Relaxed surfaces of N9B9Li2Se16Mg2Sn6Na2 (P-6m2)

Miller indices refer to the conventional cell with roughly a = 7.5 Å, c = 17.6 Å. A slab's termination, or an adsorbate's site, needn't be the most stable one. Unless it was free, the lattice is the bulk crystal's, which may come from another functional.

A (21-33) slab (45 B, 10 Li, 10 Mg, 45 N, 10 Na, 80 Se and 30 Sn atoms), relaxed in r2SCAN+rVV10 with the first 84 atoms held:
230
Lattice="19.0584 0 0 -1.5023 19.9647 0 0 0 26.0861" pbc="T T F"
Sn 10.609 4.388 11.098
Sn 9.854 14.354 11.111
N 16.054 5.51 11.21
N 15.554 12.164 11.208
N 15.051 18.819 11.212
Se 11.297 16.625 11.343
Se 12.057 6.648 11.353
B 16.054 4.05 11.468
Se 3.87 8.896 11.539
B 15.555 10.728 11.459
B 15.05 17.384 11.468
Na 6.525 3.359 11.59
Se 3.165 18.882 11.559
Sn 2.44 4.494 11.7
Mg 1.677 14.467 11.685
Se 0.987 0.079 11.837
Se 0.25 10.058 11.837
N 16.054 1.208 11.97
Se 8.427 5.654 12.021
N 15.553 7.865 11.97
N 15.052 14.52 11.97
Se 7.676 15.636 12.021
Li 18.197 5.672 12.123
B 15.544 6.446 12.242
B 15.061 13.093 12.2
B 14.551 19.742 12.223
Mg 9.87 7.913 12.255
Sn 9.098 17.902 12.257
Se 12.062 0.193 12.482
Se 11.308 10.166 12.489
Li 12.408 12.407 12.577
Se 3.87 2.442 12.679
N 15.552 3.56 12.732
N 15.053 10.214 12.728
Se 3.119 12.425 12.679
N 14.551 16.87 12.73
Sn 1.693 8.003 12.834
Sn 0.946 18.002 12.821
B 15.554 2.124 12.981
Se 0.239 3.596 12.973
B 15.051 8.78 12.986
Se -0.51 13.588 12.966
B 14.551 15.442 12.982
Na 5.022 14.719 13.11
Se 6.879 19.161 13.141
Se 7.676 9.182 13.161
Sn 9.854 1.447 13.39
Sn 9.107 11.445 13.378
N 15.051 5.912 13.492
N 14.551 12.568 13.49
N 14.051 19.222 13.488
Se 11.297 3.718 13.623
Se 10.555 13.706 13.633
B 15.05 4.477 13.748
B 14.551 11.107 13.748
B 14.053 17.785 13.739
Se 3.165 5.975 13.838
Se 2.368 15.954 13.819
Na 5.022 10.417 13.87
Mg 1.677 1.56 13.964
Sn 0.938 11.551 13.98
Se -0.515 7.137 14.117
Se -1.252 17.115 14.116
N 15.052 1.613 14.249
N 14.551 8.266 14.25
N 14.051 14.923 14.249
Se 7.676 2.729 14.301
Se 6.925 12.711 14.301
Li 16.695 12.729 14.403
B 15.061 0.186 14.48
Sn 9.098 4.995 14.537
B 14.551 6.835 14.503
B 14.041 13.503 14.522
Mg 8.368 14.971 14.535
Se 10.559 7.25 14.762
Se 9.806 17.223 14.769
Li 10.906 19.464 14.856
N 14.551 3.963 15.01
Se 2.368 9.5 14.959
N 14.05 10.617 15.012
N 13.551 17.272 15.008
Se 1.617 19.482 14.959
Sn 0.946 5.095 15.101
Sn 0.191 15.061 15.113
Li 17.109 15.484 6.485
Li 18.185 8.86 6.72
Se 11.14 1.653 6.995
N 17.866 0.399 7.296
Se 9.943 11.673 7.383
N 17.064 13.767 7.374
Se 12.872 15.673 7.357
Se 13.2 5.957 7.47
N 17.775 7.126 7.476
Se 4.345 17.488 7.627
Se 4.469 9.86 7.831
Mg 11.274 13.77 7.798
Sn 11.861 3.805 7.885
B 16.305 19.224 7.886
B 17.524 5.951 7.975
B 16.948 12.609 7.955
N 17.393 2.764 8.147
Sn 3.988 3.734 8.102
Se 2.152 9.404 8.118
Sn 3.174 13.89 8.17
N 16.58 16.085 8.184
B 17.432 1.372 8.293
N 17.249 9.445 8.255
Se 1.045 19.475 8.346
B 16.566 14.702 8.449
B 17.187 8.061 8.497
Se 9.753 5.18 8.591
Se 9.24 15.287 8.559
Se 11.893 19.399 8.58
Sn 11.263 17.003 8.722
Na 5.813 19.81 8.684
Se 12.743 9.5 8.833
Sn 11.379 7.353 8.947
N 17.051 5.121 8.965
N 16.577 11.768 8.975
N 16.109 18.413 9
B 17.019 3.631 9.135
B 16.66 10.302 9.19
Se 4.714 11.779 9.206
B 16.066 16.933 9.162
Se 5.41 1.87 9.328
Na 6.476 16.313 9.334
Sn 2.572 17.582 9.363
Se 1.737 3.076 9.54
Se 1.012 12.863 9.472
Mg 3.066 7.477 9.561
Mg 11.373 0.705 9.652
N 16.986 0.814 9.668
N 16.579 7.479 9.73
Se 9.161 8.615 9.653
Sn 10.644 10.872 9.735
N 16.065 14.124 9.724
Li -0.899 18.562 9.661
Se 8.226 18.644 9.829
Li 13.952 5.405 9.948
B 16.57 6.064 9.965
B 16.058 12.708 9.975
B 15.516 19.373 9.969
Se 4.587 5.51 10.111
Se 12.836 3.112 10.187
Se 12.101 13.089 10.218
Sn 3.164 0.973 10.447
Se 3.953 15.114 10.394
N 16.534 3.165 10.461
N 16.074 9.826 10.469
Se 0.423 16.499 10.54
N 15.545 16.472 10.465
Sn 2.417 10.995 10.571
B 16.53 1.723 10.683
Se 0.957 6.538 10.688
B 16.065 8.404 10.714
B 15.555 15.049 10.702
Se 9.251 2.133 10.819
Na 6.585 7.649 10.756
Se 8.398 12.117 10.874
Na 5.751 0.476 14.129
Se 18.438 0.654 15.141
B 13.582 15.845 15.224
B 14.657 2.538 15.285
B 14.124 9.178 15.269
Se 17.779 10.642 15.303
Se 6.836 6.264 15.521
Se 6.107 16.202 15.537
Sn 8.339 8.535 15.734
N 12.998 19.64 15.748
N 14.098 6.315 15.77
N 13.656 12.967 15.808
Sn 7.492 18.598 15.821
Se 10.495 0.817 16.009
B 14.221 4.892 16.032
B 13.076 18.227 15.953
Se 2.422 3.036 16.091
Se 9.755 10.745 16.051
B 13.788 11.54 16.06
Se 1.748 12.949 16.264
Na 3.412 17.57 16.323
Mg 0.207 8.598 16.442
Sn -0.823 18.613 16.389
N 13.131 15.285 16.544
N 14.451 2.047 16.633
Se 17.809 4.239 16.584
N 13.89 8.684 16.616
Sn 7.535 12.099 16.746
Se 5.358 19.788 16.75
Mg 8.119 2.076 16.827
B 13.761 7.247 16.848
Se 6.172 9.877 16.794
B 14.25 0.653 16.881
B 13.301 13.856 16.92
Sn 0.2 2.158 17.021
Se 9.978 4.211 17.019
Se 9.314 14.129 16.99
Na 4.275 5.033 17.11
B 12.721 16.346 17.23
Se 1.581 6.519 17.333
N 12.513 17.663 17.315
N 14.13 4.371 17.43
Se 16.848 7.588 17.413
Sn -0.328 11.874 17.392
N 13.788 11.023 17.463
Li 11.174 6.731 17.557
B 14.292 9.64 17.603
Na 3.349 10.631 17.562
Se 0.722 16.781 17.58
Se 15.995 17.714 17.563
B 14.689 3.014 17.71
Sn 7.296 15.489 17.712
Sn 7.929 5.508 17.794
Se 16.793 13.399 17.881
Mg 17.508 15.798 18.034
B 12.261 18.813 18.044
N 13.801 0.119 18.148
B 13.653 5.474 18.068
N 13.199 6.707 18.084
B 13.5 12.162 18.163
N 13.165 13.42 18.258
Se 8.883 7.772 18.376
Se 8.168 17.723 18.375
Se 6.479 3.625 18.485
Se 6.011 13.402 18.476
Se 0.741 0.432 18.71
Se 0.681 10.027 18.698
Li 17.104 0.287 18.776
Sn 18.397 5.779 18.785
Se 15.853 9.295 18.781
Se 15.882 2.661 19.176
